Relaxed point defects in KSi2P3 (C2/c)

Each is one defect in a periodic cell, named by the atoms that it adds and removes. Nearby atoms may have rearranged, and its site needn't be the most stable one. Unless it was free, the lattice is the bulk crystal's, which may come from another functional.

Al in place of one Si atom (AlK32P96Si63, charge -1), relaxed in r2SCAN:
192
Lattice="10.1701 -10.1688 -0.0014 10.1701 10.1688 -0.0014 -2.5419 0 20.9968" pbc="T T T"
P 13.361 -5.713 1.34
P 10.823 -3.178 1.345
P 8.276 -0.63 1.344
P 18.438 -0.635 1.342
P 5.738 1.908 1.341
P 15.9 1.901 1.344
P 13.352 4.447 1.343
P 10.816 6.987 1.342
K 10.822 -8.264 1.394
K 8.281 -5.729 1.416
K 5.733 -3.182 1.415
K 15.903 -3.179 1.399
K 3.195 -0.638 1.4
K 13.366 -0.642 1.407
K 10.815 1.91 1.403
K 8.277 4.446 1.404
Si 9.546 -1.907 2.649
Si 4.46 3.178 2.646
Si 14.627 3.176 2.649
Si 9.543 8.261 2.648
Si 12.09 -4.449 2.657
Si 7.002 0.637 2.656
Si 17.171 0.635 2.658
Si 12.086 5.72 2.656
P 8.339 -8.196 3.887
P 10.75 -5.785 3.886
P 5.799 -5.651 3.862
P 8.204 -3.246 3.863
P 3.253 -3.111 3.885
P 13.425 -3.111 3.887
P 5.664 -0.7 3.885
P 15.834 -0.703 3.887
P 0.715 -0.566 3.86
P 10.885 -0.565 3.862
P 3.12 1.838 3.86
P 13.287 1.836 3.862
P 8.339 1.975 3.886
P 10.748 4.383 3.885
P 5.8 4.519 3.861
P 8.203 6.921 3.861
Si 9.544 -9.554 5.247
Si 6.98 -6.992 5.249
Si 12.109 -6.989 5.247
Si 4.456 -4.469 5.247
Si 14.628 -4.47 5.247
Si 9.547 -4.427 5.249
Si 1.896 -1.907 5.247
Si 7.022 -1.903 5.247
Si 12.065 -1.908 5.248
Si 17.193 -1.905 5.247
Si 9.541 0.615 5.247
Si 4.461 0.657 5.247
Si 14.63 0.657 5.248
Si 6.98 3.177 5.248
Si 12.106 3.18 5.247
Si 9.545 5.741 5.248
P 10.75 -8.195 6.606
P 8.338 -5.785 6.607
P 13.289 -5.65 6.637
P 10.885 -3.246 6.639
P 5.663 -3.11 6.605
P 15.834 -3.111 6.605
P 3.253 -0.7 6.607
P 13.422 -0.7 6.607
P 8.202 -0.564 6.637
P 18.374 -0.565 6.635
P 5.8 1.838 6.638
P 15.97 1.838 6.637
P 10.747 1.975 6.605
P 8.338 4.384 6.607
P 13.287 4.521 6.635
P 10.885 6.923 6.635
Si 6.999 -4.447 7.836
Si 9.543 -1.905 7.849
Si 1.916 0.636 7.839
Si 12.083 0.639 7.835
Si 14.628 3.18 7.846
Si 7.002 5.721 7.837
Si 9.546 8.264 7.848
Si 4.459 3.178 7.85
K 8.282 -8.255 9.099
K 10.813 -5.726 9.093
K 3.191 -3.172 9.094
K 13.363 -3.168 9.08
K 5.724 -0.641 9.089
K 15.899 -0.634 9.077
K 8.274 1.908 9.091
P 13.35 1.908 9.148
K 10.812 4.448 9.086
P 8.273 6.987 9.15
P 5.73 -5.713 9.151
P 8.265 -3.178 9.15
P 0.652 -0.634 9.154
P 10.814 -0.627 9.151
P 3.188 1.901 9.152
P 5.737 4.451 9.152
P 9.566 -6.987 11.85
P 12.048 -4.373 11.816
P 14.636 -1.88 11.826
P 17.123 0.683 11.824
P 9.557 3.176 11.847
P 4.473 -1.912 11.854
K 9.542 -1.916 11.943
P 7.003 0.623 11.855
K 12.104 0.628 11.938
K 4.454 3.187 11.936
K 14.637 3.172 11.944
K 7.011 5.733 11.936
P 12.089 5.723 11.852
K 9.535 8.278 11.95
K 7.029 -4.47 11.952
K 1.915 0.651 11.976
Si 8.289 -8.282 13.148
Si 10.855 -5.707 13.148
Si 13.363 -3.154 13.123
Si 15.906 -0.62 13.142
Si 8.279 1.904 13.15
Si 3.197 -3.178 13.163
Si 5.734 -0.644 13.175
Si 10.821 4.45 13.16
P -0.561 0.51 14.306
P 2.075 3.153 14.308
P 4.561 5.687 14.325
P 6.96 -6.922 14.368
P 4.539 -4.532 14.356
P 9.49 -4.394 14.391
P 7.069 -1.989 14.397
P 1.879 -1.836 14.389
P 12.029 -1.824 14.358
P 9.615 0.56 14.359
P 4.398 0.679 14.412
P 14.573 0.704 14.39
P 12.154 3.104 14.38
P 6.938 3.245 14.354
P 9.488 5.789 14.387
P 7.07 8.201 14.372
Si 10.849 -3.181 15.733
Si 8.278 -0.628 15.748
Si 13.366 -0.648 15.748
Al 0.676 1.906 15.744
Si 5.758 1.906 15.744
Si 10.798 1.902 15.744
Si 15.944 1.906 15.743
Si 8.274 4.435 15.74
Si 3.223 4.487 15.68
Si 13.37 4.455 15.739
Si 5.717 7.014 15.725
Si 8.295 9.556 15.71
Si 8.293 -5.747 15.779
Si 5.716 -3.207 15.763
Si 3.218 -0.676 15.807
Si 10.849 6.992 15.753
P 12.049 -4.525 17.096
P 7.069 -4.392 17.119
P 9.489 -1.983 17.103
P 14.709 -1.83 17.13
P 6.938 0.562 17.131
P 17.13 0.563 17.117
P 12.154 0.704 17.11
P 4.397 3.131 17.077
P 14.573 3.103 17.1
P 9.615 3.247 17.126
P 12.03 5.633 17.125
P 7.069 5.799 17.094
P 9.49 8.203 17.097
P 9.609 -6.87 17.184
P 4.557 -1.878 17.16
P 2.073 0.658 17.182
Si 8.289 -8.246 18.34
Si 5.735 -5.739 18.348
Si 13.366 -3.183 18.324
Si 0.684 -0.651 18.342
Si 10.819 -0.642 18.329
Si 8.278 1.904 18.337
Si 5.734 4.452 18.315
Si 3.191 -3.206 18.365
K 9.533 -4.466 19.538
K 14.636 0.639 19.541
K 1.912 3.16 19.52
K 9.539 5.726 19.542
K 7.029 8.283 19.541
K 7.007 -1.924 19.555
P 12.087 -1.917 19.635
P -0.605 0.628 19.643
K 4.452 0.624 19.551
P 9.554 0.633 19.644
P 7.001 3.182 19.634
K 12.104 3.185 19.553
P 4.472 5.719 19.636
P 6.955 -7.041 19.665
P 4.464 -4.48 19.665
P 1.878 -1.986 19.672

Ga in place of one Si atom (GaK16P48Si31, charge -1), relaxed in r2SCAN:
96
Lattice="0 -10.1688 0 -10.1701 0 0.0014 2.5419 0 -20.9968" pbc="T T T"
P -1.996 -8.324 -19.676
P -4.486 -5.74 -19.659
P -7.039 -3.243 -19.657
P 0.614 -0.645 -19.657
K -7.005 -8.269 -19.487
K 0.624 -5.728 -19.522
K -1.904 -3.16 -19.514
K -4.461 -0.662 -19.51
Si -3.207 -7.007 -18.351
Si -0.654 -9.516 -18.345
Si -5.735 -4.465 -18.33
Si 1.917 -1.905 -18.342
P 0.656 -8.132 -17.19
P -1.876 -5.643 -17.151
P -6.876 -0.594 -17.18
P -4.531 -8.304 -17.079
P -7.04 -5.792 -17.063
P 0.573 -3.232 -17.112
P -4.386 -3.133 -17.104
P -1.961 -0.696 -17.09
Si -0.664 -6.983 -15.803
Si -5.746 -1.904 -15.773
Si -3.169 -9.509 -15.734
Ga 1.904 -9.517 -15.745
Si -5.685 -6.959 -15.666
Si -3.181 -4.472 -15.743
Si -8.257 -4.421 -15.732
Si -0.61 -1.896 -15.707
P -1.809 -8.321 -14.378
P 0.696 -5.804 -14.416
P -6.911 -3.24 -14.358
P -1.981 -3.119 -14.39
P -4.382 -0.707 -14.396
P -7.028 -8.119 -14.309
P -4.491 -5.618 -14.317
P 0.509 -0.574 -14.303
Si -5.712 -9.516 -13.165
Si -0.617 -4.455 -13.173
Si -8.275 -1.896 -13.16
Si -3.147 -6.998 -13.143
K 0.648 -8.265 -11.982
K -6.98 -5.729 -11.952
K -4.456 -3.152 -11.955
K -1.888 -0.665 -11.964
P -4.359 -8.331 -11.843
P -1.872 -5.721 -11.849
P 0.69 -3.241 -11.849
P -6.988 -0.625 -11.849
K -5.714 -9.528 -9.124
P -0.639 -9.539 -9.146
P -8.259 -6.99 -9.142
K -3.171 -6.992 -9.119
P -5.725 -4.453 -9.142
K -0.626 -4.445 -9.114
K -8.262 -1.906 -9.128
P -3.174 -1.905 -9.142
Si 0.637 -8.266 -7.848
Si -6.993 -5.722 -7.832
Si -4.448 -3.18 -7.845
Si -1.906 -0.636 -7.834
P -8.185 -9.615 -6.647
P -3.251 -9.46 -6.614
P -5.648 -7.067 -6.612
P -0.712 -6.916 -6.649
P -3.1 -4.529 -6.647
P -8.337 -4.376 -6.613
P -0.564 -1.983 -6.614
P -5.797 -1.83 -6.648
Si -7.013 -8.272 -5.257
Si -1.886 -8.258 -5.259
Si -4.442 -5.704 -5.258
Si 0.628 -5.74 -5.258
Si -6.972 -3.172 -5.259
Si -1.927 -3.186 -5.257
Si -4.456 -0.655 -5.258
Si -9.528 -0.621 -5.258
P -0.698 -9.6 -3.875
P -5.661 -9.474 -3.887
P -3.238 -7.056 -3.888
P -8.203 -6.932 -3.872
P -5.783 -4.514 -3.876
P -0.576 -4.389 -3.887
P -8.324 -1.971 -3.887
P -3.117 -1.845 -3.872
Si -1.908 -5.723 -2.65
Si -9.536 -8.266 -2.645
Si -4.452 -3.18 -2.647
Si -6.994 -0.637 -2.649
K -3.182 -9.531 -1.392
K -5.727 -6.992 -1.403
K -8.271 -4.449 -1.403
K -0.635 -1.907 -1.387
P -8.263 -9.537 -1.335
P -0.638 -6.993 -1.338
P -3.178 -4.451 -1.338
P -5.724 -1.908 -1.337

Ga in place of one Si atom (GaK16P48Si31, charge +1), loosely relaxed in r2SCAN:
96
Lattice="0 -10.1688 0 -10.1701 0 0.0014 2.5419 0 -20.9968" pbc="T T T"
P -2.035 -8.311 -19.693
P -4.523 -5.728 -19.659
K 0.624 -5.687 -19.702
K -7.02 -8.246 -19.608
K -1.987 -3.222 -19.642
P -6.897 -3.049 -19.614
K -4.422 -0.628 -19.636
P 0.668 -0.585 -19.634
Si -0.688 -9.498 -18.377
Si -3.288 -7.047 -18.359
Si 1.829 -1.96 -18.351
Si -5.737 -4.442 -18.319
P 0.551 -7.951 -17.319
P -1.974 -5.628 -17.186
P 0.553 -3.445 -17.235
P -1.958 -0.724 -17.155
P -4.587 -8.401 -17.061
P -6.998 -5.826 -17.064
P -4.452 -3.069 -17.07
P -7.467 -0.84 -16.5
Si -0.598 -2.036 -15.917
Si -0.759 -6.923 -15.823
Si -3.167 -9.581 -15.736
Ga 1.863 -8.906 -15.721
Si -5.603 -6.927 -15.654
Si -8.251 -4.507 -15.732
Si -3.184 -4.404 -15.747
Si -5.75 -2.037 -15.557
P 1.113 -0.869 -14.961
P -1.761 -8.39 -14.41
P 0.652 -5.818 -14.42
P -1.934 -3.051 -14.424
P -4.391 -5.614 -14.304
P -4.376 -0.728 -14.326
P -6.938 -7.948 -14.171
P -6.887 -3.448 -14.232
Si -0.628 -4.429 -13.185
Si -5.676 -9.498 -13.132
Si -3.076 -7.032 -13.139
Si -8.172 -1.966 -13.133
K 0.658 -8.244 -11.858
P 0.519 -3.024 -11.895
P -7.012 -0.59 -11.864
P -4.343 -8.292 -11.823
K -6.982 -5.69 -11.777
P -1.828 -5.725 -11.849
K -4.365 -3.223 -11.833
K -1.945 -0.607 -11.841
P -0.635 -9.528 -9.133
P -8.255 -6.982 -9.126
P -5.725 -4.433 -9.123
P -3.171 -1.897 -9.129
K -5.702 -9.517 -9.046
K -3.166 -6.968 -9.041
K -0.613 -4.429 -9.044
K -8.259 -1.89 -9.047
Si 0.636 -8.255 -7.831
Si -6.989 -5.711 -7.815
Si -4.446 -3.164 -7.826
Si -1.904 -0.626 -7.822
P -8.182 -9.604 -6.642
P -3.251 -9.447 -6.612
P -5.644 -7.059 -6.607
P -0.713 -6.901 -6.644
P -3.097 -4.519 -6.643
P -8.337 -4.365 -6.607
P -0.56 -1.972 -6.609
P -5.799 -1.813 -6.643
Si -7.011 -8.26 -5.254
Si -1.887 -8.245 -5.258
Si -4.441 -5.693 -5.257
Si 0.629 -5.729 -5.256
Si -6.972 -3.159 -5.257
Si -1.927 -3.173 -5.256
Si -9.527 -0.608 -5.256
Si -4.457 -0.64 -5.256
P -0.701 -9.59 -3.878
P -5.66 -9.459 -3.885
P -3.243 -7.047 -3.891
P -8.2 -6.918 -3.873
P -5.786 -4.505 -3.879
P -0.574 -4.376 -3.89
P -8.327 -1.961 -3.889
P -3.115 -1.828 -3.877
Si -9.536 -8.256 -2.66
Si -1.91 -5.712 -2.667
Si -4.453 -3.165 -2.667
Si -6.997 -0.625 -2.66
K -3.195 -9.518 -1.467
K -5.736 -6.969 -1.476
K -8.284 -4.43 -1.471
K -0.643 -1.892 -1.465
P -0.64 -6.984 -1.353
P -3.18 -4.435 -1.359
P -5.724 -1.899 -1.352
P -8.27 -9.528 -1.345

Ga in place of one Si atom (GaK16P48Si31, atomic moments summing to 0.5 μB), loosely relaxed in r2SCAN:
96
Lattice="0 -10.1688 0 -10.1701 0 0.0014 2.5419 0 -20.9968" pbc="T T T"
P -2 -8.316 -19.696
P -4.488 -5.749 -19.686
P -7.045 -3.245 -19.687
P 0.622 -0.653 -19.67
K 0.61 -5.735 -19.579
K -1.903 -3.168 -19.569
K -4.475 -0.667 -19.571
K -7.003 -8.282 -19.547
Si -0.655 -9.515 -18.391
Si -3.213 -7.008 -18.37
Si -5.742 -4.47 -18.379
Si 1.923 -1.915 -18.359
P -1.874 -5.65 -17.154
P -6.877 -0.602 -17.172
P -4.533 -8.311 -17.083
P 0.643 -8.157 -17.149
P -7.038 -5.785 -17.053
P -4.403 -3.152 -17.086
P 0.57 -3.231 -17.111
P -1.95 -0.682 -17.073
Si -0.676 -6.976 -15.779
Si -5.754 -1.909 -15.753
Ga -8.251 -9.531 -15.718
Si -3.183 -9.509 -15.716
Si -5.686 -6.974 -15.658
Si -3.174 -4.486 -15.731
Si 1.901 -4.419 -15.72
Si -0.606 -1.904 -15.693
P -1.811 -8.33 -14.364
P 0.695 -5.805 -14.404
P -1.983 -3.122 -14.386
P -4.386 -0.717 -14.384
P -7.031 -8.119 -14.294
P -4.498 -5.622 -14.31
P -6.915 -3.249 -14.342
P 0.51 -0.578 -14.286
Si -5.705 -9.513 -13.155
Si -0.627 -4.465 -13.161
Si -3.148 -7 -13.136
Si -8.279 -1.907 -13.144
K 0.644 -8.264 -11.93
K -6.973 -5.74 -11.903
K -4.456 -3.156 -11.908
K -1.887 -0.669 -11.914
P -6.985 -0.628 -11.852
P -4.357 -8.329 -11.831
P -1.881 -5.727 -11.835
P 0.682 -3.253 -11.841
K -5.717 -9.53 -9.087
P -0.639 -9.542 -9.139
P -8.258 -6.994 -9.136
K -3.173 -6.995 -9.077
P -5.726 -4.457 -9.137
K -0.628 -4.45 -9.075
K -8.265 -1.908 -9.093
P -3.173 -1.908 -9.135
Si 0.637 -8.268 -7.841
Si -6.993 -5.725 -7.826
Si -4.449 -3.183 -7.84
Si -1.906 -0.639 -7.827
P -8.185 -9.617 -6.643
P -3.253 -9.463 -6.61
P -5.649 -7.069 -6.607
P -0.712 -6.918 -6.646
P -3.101 -4.531 -6.643
P -8.337 -4.379 -6.609
P -0.564 -1.985 -6.608
P -5.798 -1.832 -6.646
Si -7.014 -8.274 -5.255
Si -1.887 -8.26 -5.258
Si -4.442 -5.706 -5.256
Si 0.628 -5.743 -5.257
Si -6.972 -3.174 -5.257
Si -1.928 -3.189 -5.254
Si -4.458 -0.658 -5.256
Si -9.528 -0.622 -5.255
P -0.7 -9.602 -3.875
P -5.66 -9.476 -3.887
P -3.239 -7.058 -3.888
P -8.204 -6.934 -3.872
P -5.785 -4.517 -3.875
P -0.575 -4.392 -3.887
P -8.324 -1.974 -3.888
P -3.118 -1.847 -3.872
Si -1.908 -5.725 -2.654
Si -6.994 -0.64 -2.653
Si -9.539 -8.268 -2.648
Si -4.453 -3.182 -2.65
K -5.728 -6.995 -1.459
K -8.272 -4.45 -1.454
K -3.183 -9.531 -1.442
K -0.637 -1.909 -1.445
P -8.265 -9.539 -1.338
P -0.639 -6.995 -1.338
P -3.179 -4.454 -1.34
P -5.724 -1.91 -1.339

In in place of one Si atom (InK16P48Si31, charge -1), relaxed in r2SCAN:
96
Lattice="0 -10.1688 0 -10.1701 0 0.0014 2.5419 0 -20.9968" pbc="T T T"
P -1.916 -8.271 -19.655
P -4.459 -5.728 -19.654
K -6.985 -8.272 -19.602
K 0.635 -5.734 -19.585
P -7 -3.184 -19.649
K -1.9 -3.2 -19.588
K -4.433 -0.649 -19.6
P 0.629 -0.645 -19.646
Si -0.643 -9.536 -18.341
Si -3.186 -6.998 -18.345
Si -5.725 -4.453 -18.342
Si 1.903 -1.913 -18.338
P -4.516 -8.331 -17.117
P 0.693 -8.202 -17.11
P -7.056 -5.785 -17.105
P -1.85 -5.661 -17.124
P 0.569 -3.246 -17.116
P -4.392 -3.117 -17.11
P -1.971 -0.701 -17.105
P -6.931 -0.574 -17.121
Si 1.898 -9.551 -15.741
Si -3.173 -9.517 -15.735
Si -5.703 -6.985 -15.737
Si -0.658 -7 -15.739
Si -3.188 -4.468 -15.742
Si -8.256 -4.433 -15.734
Si -5.742 -1.915 -15.738
Si -0.617 -1.9 -15.737
P -7.07 -8.186 -14.385
P 0.707 -5.797 -14.383
P -4.529 -5.64 -14.35
P -1.984 -3.103 -14.388
P -4.38 -0.709 -14.381
P 0.557 -0.556 -14.35
P -1.83 -8.341 -14.347
P -6.915 -3.256 -14.346
Si -5.725 -9.528 -13.166
Si -3.179 -6.989 -13.154
Si -0.637 -4.446 -13.172
Si -8.261 -1.902 -13.151
P -4.458 -8.259 -11.858
K 0.65 -8.263 -11.872
K -6.984 -5.72 -11.877
P -1.902 -5.711 -11.861
K -4.437 -3.159 -11.894
P 0.628 -3.178 -11.864
P -6.989 -0.625 -11.855
K -1.913 -0.629 -11.896
P -0.755 -9.441 -9.162
P -5.837 -4.26 -9.183
P -3.183 -1.853 -9.17
P -8.242 -6.981 -9.149
K -3.137 -6.966 -9.091
K -8.312 -1.886 -9.071
K -5.698 -9.525 -9.016
K -0.593 -4.448 -9.042
Si 0.633 -8.27 -7.861
Si -6.963 -5.667 -7.865
Si -4.459 -3.113 -7.867
Si -1.927 -0.612 -7.829
P -8.236 -9.722 -6.78
P -5.481 -6.963 -6.817
P -3.054 -4.459 -6.713
P -3.259 -9.484 -6.552
P -0.675 -6.904 -6.629
P -8.331 -4.386 -6.592
P -0.59 -1.983 -6.604
P -5.757 -1.787 -6.592
Si -4.379 -5.663 -5.384
Si -1.864 -8.255 -5.268
Si -6.952 -3.171 -5.271
Si -9.521 -0.622 -5.314
In -6.921 -8.256 -5.237
Si -9.539 -5.727 -5.197
Si -1.934 -3.182 -5.25
Si -4.406 -0.685 -5.143
P -3.255 -7.034 -3.968
P -5.746 -4.557 -3.955
P -0.674 -9.603 -3.903
P -0.611 -4.384 -3.88
P -8.317 -1.966 -3.925
P -3.084 -1.908 -3.81
P -5.491 -9.584 -3.673
P -8.275 -6.802 -3.715
Si -1.938 -5.755 -2.661
Si -9.556 -8.264 -2.629
Si -4.475 -3.247 -2.638
Si -6.973 -0.7 -2.621
K -5.72 -6.998 -1.502
K -0.609 -1.909 -1.483
K -3.137 -9.562 -1.42
K -8.313 -4.447 -1.441
P -8.277 -9.575 -1.331
P -0.759 -7.085 -1.318
P -3.218 -4.524 -1.326
P -5.832 -2.093 -1.3

In in place of one Si atom (InK16P48Si31, charge +1), relaxed in r2SCAN:
96
Lattice="0 -10.1688 0 -10.1701 0 0.0014 2.5419 0 -20.9968" pbc="T T T"
P -2.004 -8.368 -19.657
P -4.485 -5.776 -19.672
P -7.054 -3.3 -19.658
K -6.986 -8.263 -19.585
K 0.631 -5.7 -19.63
K -1.852 -3.126 -19.599
K -4.433 -0.674 -19.638
P 0.676 -0.631 -19.631
Si -3.201 -7.017 -18.362
Si -0.627 -9.527 -18.344
Si -5.723 -4.505 -18.346
Si 1.953 -1.933 -18.343
P 0.643 -8.028 -17.244
P -1.822 -5.655 -17.204
P -4.356 -3.129 -17.184
P -6.711 -0.669 -17.237
P 0.603 -3.199 -17.06
P -1.901 -0.711 -17.058
P -4.533 -8.296 -17.05
P -7.018 -5.831 -17.03
Si -3.075 -4.398 -15.856
In -8.21 -9.537 -15.753
Si -3.15 -9.521 -15.756
Si -0.67 -6.971 -15.799
Si -5.695 -1.997 -15.783
Si -5.565 -6.864 -15.652
Si -8.245 -4.447 -15.72
Si -0.545 -1.861 -15.644
P -1.808 -8.354 -14.374
P 0.702 -5.834 -14.403
P -4.4 -5.444 -14.404
P -1.935 -3.118 -14.398
P -4.297 -0.805 -14.423
P -6.898 -3.289 -14.339
P 0.517 -0.576 -14.127
P -6.655 -7.855 -13.877
Si -3.135 -6.906 -13.314
Si -5.74 -9.85 -13.195
Si -0.642 -4.511 -13.155
Si -8.29 -2.007 -13.106
P -4.969 -7.929 -12.302
K 0.674 -8.262 -11.878
K -4.374 -3.273 -11.859
K -1.807 -0.792 -11.856
P -1.891 -5.822 -11.841
K -7.215 -5.455 -11.756
P 0.583 -3.258 -11.797
P -6.952 -0.798 -11.784
P -0.678 -9.523 -9.152
P -8.264 -7.004 -9.134
P -5.729 -4.464 -9.129
P -3.21 -1.879 -9.144
K -5.777 -9.517 -9.033
K -3.225 -6.969 -9.008
K -0.666 -4.48 -9.016
K -8.317 -1.94 -9
Si 0.612 -8.264 -7.841
Si -7.006 -5.727 -7.818
Si -4.468 -3.17 -7.836
Si -1.926 -0.631 -7.826
P -8.208 -9.618 -6.653
P -3.116 -4.523 -6.652
P -3.269 -9.458 -6.612
P -5.662 -7.071 -6.609
P -0.732 -6.913 -6.649
P -8.352 -4.381 -6.611
P -0.581 -1.984 -6.617
P -5.82 -1.826 -6.649
Si -7.031 -8.276 -5.261
Si -1.899 -8.259 -5.258
Si -4.454 -5.704 -5.261
Si 0.614 -5.744 -5.258
Si -6.986 -3.174 -5.259
Si -1.941 -3.187 -5.259
Si -4.473 -0.656 -5.259
Si 0.625 -0.622 -5.262
P -0.716 -9.606 -3.879
P -5.673 -9.471 -3.896
P -3.251 -7.055 -3.895
P -8.212 -6.932 -3.88
P -5.798 -4.519 -3.884
P -0.583 -4.386 -3.895
P -8.341 -1.975 -3.896
P -3.125 -1.842 -3.882
Si -9.547 -8.27 -2.662
Si -1.915 -5.723 -2.667
Si -4.459 -3.184 -2.67
Si -7.004 -0.64 -2.668
K -8.27 -4.455 -1.455
P -8.273 -9.541 -1.354
K -3.178 -9.537 -1.432
K -5.722 -7 -1.449
P -0.648 -6.997 -1.355
P -3.189 -4.452 -1.359
P -5.731 -1.914 -1.361
K -0.632 -1.912 -1.432

In in place of one Si atom (InK16P48Si31, atomic moments summing to 0.5 μB), loosely relaxed in r2SCAN:
96
Lattice="0 -10.1688 0 -10.1701 0 0.0014 2.5419 0 -20.9968" pbc="T T T"
P -1.916 -8.272 -19.655
P -4.459 -5.728 -19.655
K -6.983 -8.271 -19.552
P -7.001 -3.183 -19.649
P 0.627 -0.645 -19.65
K 0.641 -5.737 -19.527
K -1.898 -3.199 -19.53
K -4.432 -0.65 -19.549
Si -0.643 -9.536 -18.34
Si -3.186 -6.999 -18.344
Si -5.725 -4.453 -18.34
Si 1.902 -1.912 -18.338
P -4.517 -8.33 -17.117
P 0.694 -8.202 -17.113
P -7.056 -5.785 -17.107
P -1.85 -5.662 -17.123
P 0.57 -3.245 -17.114
P -4.391 -3.117 -17.112
P -1.972 -0.701 -17.106
P -6.932 -0.573 -17.122
Si 1.897 -9.551 -15.743
Si -3.173 -9.517 -15.737
Si -5.703 -6.983 -15.738
Si -0.656 -7.001 -15.741
Si -3.189 -4.467 -15.744
Si -8.256 -4.435 -15.735
Si -5.741 -1.915 -15.74
Si -0.618 -1.898 -15.738
P -1.831 -8.339 -14.351
P -7.069 -8.186 -14.388
P 0.706 -5.796 -14.386
P -4.528 -5.64 -14.353
P -6.915 -3.255 -14.351
P -1.983 -3.104 -14.391
P -4.381 -0.709 -14.384
P 0.558 -0.556 -14.353
Si -5.726 -9.528 -13.17
Si -3.179 -6.988 -13.157
Si -0.637 -4.446 -13.176
Si -8.261 -1.903 -13.156
P -4.459 -8.26 -11.862
K 0.647 -8.256 -11.903
K -6.986 -5.716 -11.905
P -1.9 -5.711 -11.864
K -4.435 -3.159 -11.92
P 0.628 -3.179 -11.867
P -6.99 -0.626 -11.858
K -1.913 -0.63 -11.925
P -0.751 -9.45 -9.166
P -8.246 -6.979 -9.151
P -5.829 -4.268 -9.185
P -3.186 -1.852 -9.168
K -5.699 -9.527 -9.067
K -3.141 -6.966 -9.13
K -0.594 -4.451 -9.086
K -8.312 -1.886 -9.116
Si 0.63 -8.27 -7.867
Si -6.961 -5.67 -7.869
Si -4.461 -3.114 -7.869
Si -1.926 -0.613 -7.831
P -8.24 -9.73 -6.794
P -5.473 -6.964 -6.824
P -3.054 -4.46 -6.718
P -3.26 -9.48 -6.558
P -0.684 -6.907 -6.64
P -8.332 -4.385 -6.603
P -0.587 -1.986 -6.609
P -5.766 -1.789 -6.601
Si -4.383 -5.664 -5.387
In -6.928 -8.253 -5.267
Si -1.865 -8.258 -5.273
Si -6.957 -3.175 -5.28
Si -1.935 -3.176 -5.262
Si -9.524 -0.624 -5.32
Si 0.633 -5.732 -5.221
Si -4.406 -0.689 -5.163
P -3.244 -7.026 -3.962
P -0.668 -9.599 -3.9
P -5.747 -4.551 -3.949
P -0.613 -4.393 -3.901
P -8.31 -1.958 -3.925
P -3.089 -1.908 -3.816
P -5.501 -9.584 -3.7
P -8.273 -6.804 -3.732
Si -9.553 -8.258 -2.596
Si -1.931 -5.75 -2.633
Si -4.473 -3.246 -2.601
Si -6.966 -0.699 -2.6
K -3.143 -9.553 -1.385
K -5.725 -7 -1.445
K -8.315 -4.463 -1.394
K -0.622 -1.912 -1.425
P -8.271 -9.572 -1.318
P -0.748 -7.072 -1.294
P -3.21 -4.522 -1.3
P -5.825 -2.086 -1.278

V in place of one Si atom (K16P48Si31V, charge +1), loosely relaxed in r2SCAN:
96
Lattice="0 -10.1688 0 -10.1701 0 0.0014 2.5419 0 -20.9968" pbc="T T T"
P -1.907 -8.264 -19.651
P -4.455 -5.719 -19.649
P -6.991 -3.181 -19.649
P 0.63 -0.635 -19.65
K -6.991 -8.266 -19.538
K 0.647 -5.73 -19.537
K -1.906 -3.182 -19.539
K -4.439 -0.645 -19.536
Si -0.637 -9.533 -18.335
Si -3.179 -6.991 -18.341
Si -5.722 -4.449 -18.333
Si 1.906 -1.907 -18.342
P -4.514 -8.326 -17.12
P 0.696 -8.2 -17.102
P -7.053 -5.783 -17.099
P -1.844 -5.656 -17.12
P 0.573 -3.243 -17.121
P -4.388 -3.115 -17.102
P -1.968 -0.699 -17.102
P -6.929 -0.57 -17.12
Si 1.9 -9.554 -15.738
Si -3.172 -9.513 -15.739
Si -5.698 -6.985 -15.735
Si -0.659 -6.998 -15.738
Si -3.183 -4.468 -15.738
Si -8.257 -4.429 -15.736
Si -5.743 -1.912 -15.738
Si -0.612 -1.901 -15.739
P -7.065 -8.19 -14.384
P 0.706 -5.795 -14.386
P -1.975 -3.105 -14.386
P -4.378 -0.706 -14.386
P -1.833 -8.34 -14.348
P -4.525 -5.641 -14.347
P -6.914 -3.254 -14.347
P 0.559 -0.56 -14.348
Si -5.721 -9.532 -13.166
Si -3.178 -6.989 -13.151
Si -0.633 -4.45 -13.166
Si -8.261 -1.906 -13.15
K 0.612 -8.285 -11.993
K -7.003 -5.729 -12.007
K -4.42 -3.152 -11.997
K -1.917 -0.644 -11.975
P -4.46 -8.257 -11.851
P 0.642 -3.19 -11.851
P -1.9 -5.716 -11.846
P -6.985 -0.631 -11.845
P -0.651 -9.549 -9.165
P -8.298 -7.027 -9.155
P -5.689 -4.416 -9.156
P -3.165 -1.892 -9.157
K -5.675 -9.565 -9.112
K -3.144 -7.038 -9.115
K -0.67 -4.407 -9.113
K -8.308 -1.875 -9.118
V -6.992 -5.723 -7.923
Si 0.591 -8.307 -7.819
Si -4.408 -3.136 -7.816
Si -1.906 -0.635 -7.832
P -8.174 -9.618 -6.66
P -0.719 -6.901 -6.66
P -3.093 -4.539 -6.66
P -5.811 -1.821 -6.659
P -3.258 -9.455 -6.62
P -5.674 -7.038 -6.574
P -8.307 -4.406 -6.573
P -0.556 -1.989 -6.623
Si -1.894 -8.249 -5.267
Si -1.917 -3.193 -5.265
Si -9.52 -0.626 -5.266
Si -4.464 -0.646 -5.264
Si -7.025 -8.277 -5.247
Si 0.62 -5.752 -5.247
Si -4.433 -5.688 -5.248
Si -6.958 -3.163 -5.247
P -0.698 -9.598 -3.899
P -5.662 -9.468 -3.889
P -3.239 -7.051 -3.892
P -8.205 -6.933 -3.871
P -5.776 -4.507 -3.873
P -0.572 -4.389 -3.889
P -8.321 -1.97 -3.891
P -3.114 -1.844 -3.898
Si -1.906 -5.721 -2.651
Si -9.544 -8.274 -2.648
Si -4.437 -3.168 -2.648
Si -6.991 -0.636 -2.65
K -3.182 -9.53 -1.4
K -5.721 -6.986 -1.395
K -8.269 -4.444 -1.396
K -0.638 -1.903 -1.398
P -8.27 -9.543 -1.342
P -0.643 -7.001 -1.345
P -3.167 -4.441 -1.343
P -5.711 -1.898 -1.344
